Relaxed structures from a DFT study of Zn on B's site in BN (F-43m)

They can include metastable forms and reference structures, such as a clean host or a free molecule. Learned potentials proposed many of the starting structures, and made any amorphous part.

A periodic cell (B127N128Zn, charge +1, net moment 2 μB), relaxed in r2SCAN:
256
Lattice="-7.2192 7.2192 7.2192 7.2192 -7.2192 7.2192 7.2192 7.2192 -7.2192" pbc="T T T"
B 7.239 5.383 -5.376
B 5.381 7.222 -5.379
N 4.513 4.515 -4.513
N 8.129 4.483 -4.478
N 6.317 6.319 -4.504
N 4.482 8.132 -4.481
B 3.611 3.612 -3.612
B 7.219 3.596 -3.594
B 10.83 3.606 -3.607
B 5.412 5.412 -3.603
B 3.594 7.215 -3.594
B 3.606 10.831 -3.607
N 4.518 2.712 -2.712
N 8.12 2.7 -2.699
N 2.71 4.518 -2.712
N 6.316 4.511 -2.703
N 4.509 6.318 -2.704
N 2.699 8.123 -2.7
N 6.313 8.124 -2.702
B 3.625 1.811 -1.812
B 7.218 1.801 -1.801
B 5.417 3.612 -1.802
B 9.022 3.607 -1.801
B 3.61 5.417 -1.801
B 7.218 5.414 -1.801
B 1.799 7.218 -1.8
B 5.412 7.22 -1.8
B 3.604 9.023 -1.799
N 4.513 0.904 -0.904
N 8.12 0.901 -0.901
N 2.734 2.734 -0.913
N 6.316 2.707 -0.901
N 9.923 2.707 -0.901
N 4.516 4.517 -0.903
N 8.12 4.512 -0.901
N 2.705 6.317 -0.901
N 6.316 6.318 -0.902
N 0.9 8.122 -0.901
N 4.51 8.122 -0.901
N 2.705 9.927 -0.901
B 3.615 0 0.002
B 7.218 0 0
B 10.821 0 -0.001
B 1.835 1.83 -0.002
B 5.416 1.805 0
B 9.02 1.805 0
B 12.6 1.83 0.003
B -0.001 3.613 0
B 3.621 3.621 0.005
B 7.218 3.61 0
B 10.814 3.621 -0.004
B 1.803 5.415 0
B 5.416 5.418 0.002
B -0.001 7.218 0
B 3.607 7.22 0.001
B 1.803 9.023 0.001
B -0.001 10.827 0
Zn -0.001 14.411 0
N 4.513 -0.903 0.905
N 8.12 -0.901 0.902
N 11.727 -0.899 0.901
N 2.712 0.9 0.904
N 6.316 0.901 0.901
N 9.922 0.904 0.905
N 0.9 2.708 0.903
N 4.513 2.707 0.901
N 8.12 2.707 0.902
N 11.702 2.734 0.913
N -0.905 4.512 0.904
N 2.705 4.512 0.901
N 6.316 4.512 0.902
N 0.899 6.316 0.9
N 4.51 6.317 0.901
N -0.902 8.122 0.901
N 2.704 8.122 0.901
N 0.902 9.926 0.904
N -0.899 11.735 0.899
N 1.052 -1.027 1.061
N -1.046 1.05 1.052
B 3.625 -1.812 1.817
B 7.216 -1.801 1.802
B 10.823 -1.807 1.806
B 5.416 0 1.806
B 9.019 0.001 1.806
B -0.005 1.833 1.843
B 3.614 1.804 1.809
B 7.218 1.801 1.802
B 10.811 1.811 1.812
B -1.812 3.623 1.812
B 1.806 3.612 1.809
B 5.414 3.607 1.801
B 9.019 3.612 1.802
B -0.001 5.416 1.805
B 3.604 5.415 1.801
B 7.217 5.414 1.802
B -1.802 7.218 1.801
B 1.798 7.219 1.8
B 5.411 7.219 1.802
B -0.001 9.023 1.805
B 3.61 9.021 1.803
B -1.805 10.828 1.805
B 1.811 10.814 1.814
B 1.847 -0.026 1.852
N 4.519 -2.712 2.713
N 8.121 -2.7 2.7
N 2.746 -0.907 2.749
N 6.316 -0.902 2.708
N 9.923 -0.901 2.709
N 0.902 0.901 2.718
N 4.515 0.901 2.71
N 8.12 0.902 2.708
N -0.913 2.736 2.74
N 2.705 2.705 2.707
N 6.315 2.7 2.699
N 9.918 2.712 2.713
N -2.713 4.518 2.712
N 0.899 4.513 2.708
N 4.505 4.507 2.698
N 8.119 4.511 2.704
N -0.903 6.317 2.707
N 2.694 6.317 2.696
N 6.313 6.315 2.703
N -2.701 8.123 2.7
N 0.9 8.121 2.706
N 4.508 8.121 2.702
N -0.902 9.926 2.708
N 2.71 9.919 2.712
B 1.815 -1.813 3.629
B 5.417 -1.804 3.614
B 9.02 -1.802 3.608
B 0 0 3.62
B 3.627 -0.002 3.629
B 7.217 0 3.611
B -1.813 1.812 3.628
B 1.807 1.805 3.618
B 5.415 1.801 3.608
B 9.018 1.804 3.613
B 0.003 3.623 3.625
B 3.606 3.606 3.607
B 7.217 3.596 3.595
B -1.803 5.418 3.612
B 1.8 5.416 3.606
B 5.402 5.406 3.591
B 9.024 5.412 3.603
B -0.001 7.22 3.609
B 3.59 7.217 3.591
B 7.217 7.219 3.6
B -1.801 9.023 3.606
B 1.802 9.02 3.612
B 5.409 9.024 3.602
N 2.712 -2.713 4.522
N 6.317 -2.706 4.512
N 0.903 -0.904 4.517
N 4.522 -0.903 4.524
N 8.12 -0.903 4.513
N 2.708 0.902 4.518
N 6.317 0.902 4.513
N -2.714 2.713 4.521
N 0.9 2.708 4.516
N 4.506 2.7 4.508
N 8.119 2.707 4.512
N -0.904 4.519 4.519
N 2.697 4.507 4.507
N 6.307 4.483 4.479
N -2.706 6.318 4.511
N 0.9 6.317 4.512
N 4.471 6.312 4.471
N -0.903 8.121 4.512
N 2.702 8.121 4.51
N 6.315 8.12 4.502
N 4.512 9.924 4.513
B 5.41 -3.607 5.411
B 9.029 -3.596 5.408
B 3.612 -1.804 5.419
B 7.218 -1.804 5.415
B 1.805 0 5.418
B 5.418 0 5.42
B -0.001 1.806 5.419
B 3.607 1.802 5.417
B 7.217 1.803 5.415
B -1.804 3.613 5.419
B 1.801 3.608 5.417
B 5.405 3.595 5.406
B 9.022 3.608 5.415
B -3.606 5.413 5.413
B 0 5.419 5.418
B 3.591 5.407 5.403
B 7.196 5.383 5.376
B -1.803 7.22 5.414
B 1.801 7.219 5.413
B 5.369 7.193 5.367
B 3.603 9.024 5.411
N 6.165 6.192 6.159
N 6.317 -4.511 6.317
N 4.511 -2.707 6.319
N 8.121 -2.708 6.316
N 2.707 -0.902 6.319
N 6.318 -0.903 6.32
N 0.9 0.902 6.318
N 4.512 0.902 6.319
N -0.903 2.708 6.318
N 2.699 2.701 6.317
N 6.314 2.707 6.315
N -2.707 4.512 6.318
N 0.901 4.513 6.318
N 4.481 4.485 6.308
N 8.116 4.516 6.32
N -4.51 6.32 6.318
N -0.904 6.318 6.318
N 2.703 6.316 6.315
N 4.505 8.119 6.316
B 1.801 -1.801 7.218
B 5.414 -1.804 7.219
B -0.001 0 7.219
B 3.61 0 7.219
B -1.803 1.802 7.219
B 1.801 1.802 7.22
B 5.414 1.804 7.219
B -3.598 3.598 7.22
B -0.001 3.611 7.219
B 3.596 3.598 7.219
B -5.383 5.385 7.239
B -1.804 5.415 7.22
B 1.801 5.415 7.219
B 5.381 5.385 7.2
N 2.7 -2.702 8.122
N 0.901 -0.901 8.121
N 4.512 -0.903 8.121
N -0.903 0.902 8.121
N 2.707 0.902 8.121
N -2.702 2.701 8.122
N 0.901 2.708 8.121
N 4.511 2.707 8.12
N -4.484 4.485 8.131
N -0.903 4.513 8.121
N 2.704 4.512 8.121
B 3.607 -1.802 9.021
B 1.805 0 9.02
B -0.001 1.806 9.02
B 3.612 1.804 9.019
B -1.803 3.608 9.022
B 1.802 3.613 9.02
N 2.708 -0.902 9.923
N 0.903 0.904 9.922
N -0.903 2.708 9.923
N 2.711 2.713 9.918
B 3.623 -0.004 10.814
B 1.81 1.811 10.811
B -0.005 3.623 10.814
N 2.704 -2.704 11.733
N 0.9 -0.9 11.724
N 2.735 0.912 11.701
N 0.91 2.736 11.699
B 1.835 0.002 12.599
B 0.002 1.832 12.596
N 1.043 1.05 13.387

A periodic cell (B127N128Zn, charge -1), relaxed in r2SCAN:
256
Lattice="-7.2192 7.2192 7.2192 7.2192 -7.2192 7.2192 7.2192 7.2192 -7.2192" pbc="T T T"
B 7.253 5.389 -5.388
B 5.388 7.255 -5.388
N 4.516 4.517 -4.517
N 8.129 4.475 -4.474
N 6.32 6.321 -4.507
N 4.473 8.13 -4.474
B 3.617 3.618 -3.617
B 7.226 3.597 -3.596
B 5.42 5.421 -3.614
B 3.596 7.227 -3.596
N 4.523 2.715 -2.715
N 8.122 2.696 -2.696
N 2.714 4.524 -2.715
N 6.32 4.512 -2.705
N 4.511 6.321 -2.705
N 2.695 8.123 -2.696
B 3.623 1.816 -1.816
B 7.22 1.801 -1.8
B 10.832 1.798 -1.798
B 1.815 3.624 -1.816
B 5.42 3.615 -1.807
B 9.026 3.604 -1.798
B 3.614 5.421 -1.807
B 7.221 5.415 -1.805
B 1.8 7.221 -1.8
B 5.413 7.222 -1.805
B 3.603 9.027 -1.798
B 1.797 10.834 -1.798
N 1.047 1.048 -1.048
N 4.515 0.906 -0.905
N 8.12 0.9 -0.899
N 11.726 0.899 -0.898
N 2.744 2.745 -0.911
N 6.317 2.708 -0.902
N 9.923 2.707 -0.898
N 0.904 4.516 -0.905
N 4.522 4.523 -0.904
N 8.121 4.512 -0.9
N 2.706 6.318 -0.902
N 6.318 6.319 -0.902
N 0.899 8.121 -0.899
N 4.511 8.122 -0.9
N 2.706 9.925 -0.898
N 0.897 11.727 -0.898
Zn -0.001 0 0
B 3.606 0 0.001
B 7.218 0 0.001
B 10.83 0 0.001
B 1.829 1.831 -0.035
B 5.413 1.805 -0.002
B 9.023 1.805 0.003
B -0.001 3.607 0
B 3.621 3.622 -0.008
B 7.218 3.61 0
B 1.803 5.414 -0.002
B 5.417 5.418 -0.002
B -0.001 7.219 0.001
B 3.608 7.219 0
B 1.803 9.025 0.003
B -0.001 10.831 0.001
N 4.515 -0.906 0.906
N 8.12 -0.9 0.901
N 11.726 -0.898 0.899
N 2.71 0.898 0.899
N 6.316 0.9 0.9
N 9.921 0.906 0.906
N 0.897 2.711 0.899
N 4.513 2.707 0.899
N 8.119 2.708 0.903
N -0.907 4.516 0.906
N 2.706 4.514 0.899
N 6.316 4.512 0.901
N 0.899 6.317 0.9
N 4.511 6.317 0.901
N -0.901 8.121 0.901
N 2.706 8.12 0.903
N 0.905 9.923 0.906
N -0.9 11.727 0.899
N 1.047 -1.048 1.049
N -1.05 1.048 1.049
B 3.623 -1.816 1.817
B 7.22 -1.801 1.801
B 10.832 -1.798 1.799
B 1.829 -0.035 1.831
B 5.413 -0.003 1.805
B 9.023 0.003 1.805
B -0.037 1.831 1.831
B 3.604 1.798 1.799
B 7.216 1.801 1.801
B 10.813 1.816 1.817
B -1.818 3.624 1.817
B 1.797 3.605 1.799
B 5.41 3.604 1.799
B 9.016 3.615 1.808
B -0.004 5.414 1.805
B 3.603 5.411 1.799
B 7.216 5.415 1.806
B -1.802 7.221 1.801
B 1.8 7.217 1.801
B 5.414 7.217 1.806
B 0.001 9.025 1.805
B 3.614 9.018 1.808
B -1.799 10.834 1.799
B 1.815 10.815 1.817
N 4.522 -2.715 2.716
N 8.122 -2.696 2.697
N 2.743 -0.911 2.745
N 6.317 -0.902 2.708
N 9.923 -0.898 2.707
N 0.897 0.898 2.712
N 4.513 0.898 2.707
N 8.119 0.903 2.708
N -0.912 2.745 2.745
N 2.701 2.702 2.702
N 6.314 2.696 2.697
N 9.914 2.715 2.716
N -2.717 4.524 2.716
N 0.897 4.514 2.707
N 4.503 4.504 2.696
N 8.116 4.512 2.706
N -0.904 6.318 2.708
N 2.695 6.315 2.697
N 6.312 6.314 2.704
N -2.697 8.123 2.697
N 0.901 8.12 2.708
N 4.511 8.117 2.706
N -0.899 9.925 2.708
N 2.714 9.915 2.716
B 3.617 -3.618 3.618
B 7.226 -3.597 3.597
B 1.815 -1.816 3.624
B 5.42 -1.808 3.616
B 9.026 -1.798 3.604
B -0.001 0 3.607
B 3.621 -0.008 3.623
B 7.218 0 3.61
B -1.818 1.816 3.624
B 1.797 1.798 3.605
B 5.41 1.798 3.604
B 9.016 1.808 3.616
B -3.619 3.618 3.618
B -0.009 3.622 3.623
B 3.6 3.601 3.602
B 7.21 3.597 3.597
B -1.809 5.421 3.616
B 1.797 5.411 3.604
B 5.402 5.403 3.596
B -3.598 7.227 3.597
B -0.001 7.219 3.61
B 3.596 7.211 3.597
B -1.799 9.027 3.604
B 1.806 9.018 3.616
N 4.516 -4.517 4.518
N 8.129 -4.475 4.475
N 2.714 -2.715 4.524
N 6.32 -2.705 4.513
N 0.904 -0.906 4.516
N 4.522 -0.904 4.524
N 8.12 -0.901 4.512
N -0.907 0.906 4.516
N 2.706 0.898 4.514
N 6.315 0.901 4.512
N -2.717 2.715 4.524
N 0.897 2.707 4.514
N 4.503 2.696 4.504
N 8.116 2.705 4.513
N -4.519 4.517 4.518
N -0.905 4.523 4.523
N 2.694 4.504 4.504
N 6.307 4.475 4.475
N -2.707 6.321 4.513
N 0.9 6.317 4.512
N 4.473 6.308 4.475
N -4.476 8.13 4.475
N -0.902 8.122 4.512
N 2.704 8.118 4.513
B 7.253 -5.389 5.389
B 5.42 -3.614 5.422
B 3.614 -1.808 5.421
B 7.22 -1.805 5.415
B 1.803 -0.003 5.414
B 5.417 -0.002 5.419
B -0.004 1.805 5.414
B 3.603 1.798 5.412
B 7.216 1.805 5.415
B -1.809 3.615 5.421
B 1.797 3.604 5.412
B 5.402 3.595 5.403
B -3.616 5.421 5.421
B -0.003 5.418 5.419
B 3.594 5.403 5.403
B 7.183 5.389 5.389
B -1.807 7.222 5.415
B 1.804 7.217 5.415
B 5.387 7.184 5.389
B -5.39 7.255 5.389
N 6.17 6.171 6.171
N 6.319 -4.508 6.321
N 4.511 -2.705 6.321
N 2.706 -0.903 6.319
N 6.318 -0.902 6.32
N 0.899 0.9 6.317
N 4.51 0.901 6.317
N -0.904 2.707 6.319
N 2.695 2.696 6.316
N 6.312 2.703 6.314
N -2.707 4.512 6.321
N 0.899 4.512 6.317
N 4.473 4.475 6.309
N -4.509 6.321 6.321
N -0.904 6.319 6.32
N 2.702 6.314 6.314
B 3.596 -3.597 7.228
B 1.8 -1.801 7.222
B 5.413 -1.805 7.222
B -0.001 0 7.22
B 3.608 0 7.22
B -1.802 1.801 7.222
B 1.8 1.801 7.217
B 5.413 1.805 7.217
B -3.598 3.597 7.228
B -0.001 3.61 7.22
B 3.596 3.597 7.212
B -1.807 5.415 7.222
B 1.804 5.415 7.217
B 5.387 5.389 7.184
B 5.387 -5.389 7.255
B -5.39 5.389 7.255
N 4.473 -4.474 8.131
N 2.695 -2.696 8.124
N 0.899 -0.9 8.122
N 4.511 -0.901 8.122
N -0.901 0.9 8.122
N 2.706 0.902 8.121
N -2.697 2.696 8.124
N 0.901 2.707 8.12
N 4.511 2.705 8.118
N -4.476 4.475 8.131
N -0.902 4.512 8.122
N 2.704 4.512 8.118
B 3.603 -1.798 9.027
B 1.803 0.003 9.025
B 0.001 1.805 9.025
B 3.614 1.808 9.018
B -1.8 3.604 9.027
B 1.807 3.615 9.018
N 2.706 -0.898 9.925
N 0.905 0.906 9.923
N -0.899 2.707 9.925
N 2.714 2.715 9.915
B 1.797 -1.798 10.834
B -0.001 0 10.832
B -1.799 1.798 10.834
B 1.815 1.816 10.815
N 0.897 -0.898 11.727
N -0.9 0.899 11.727
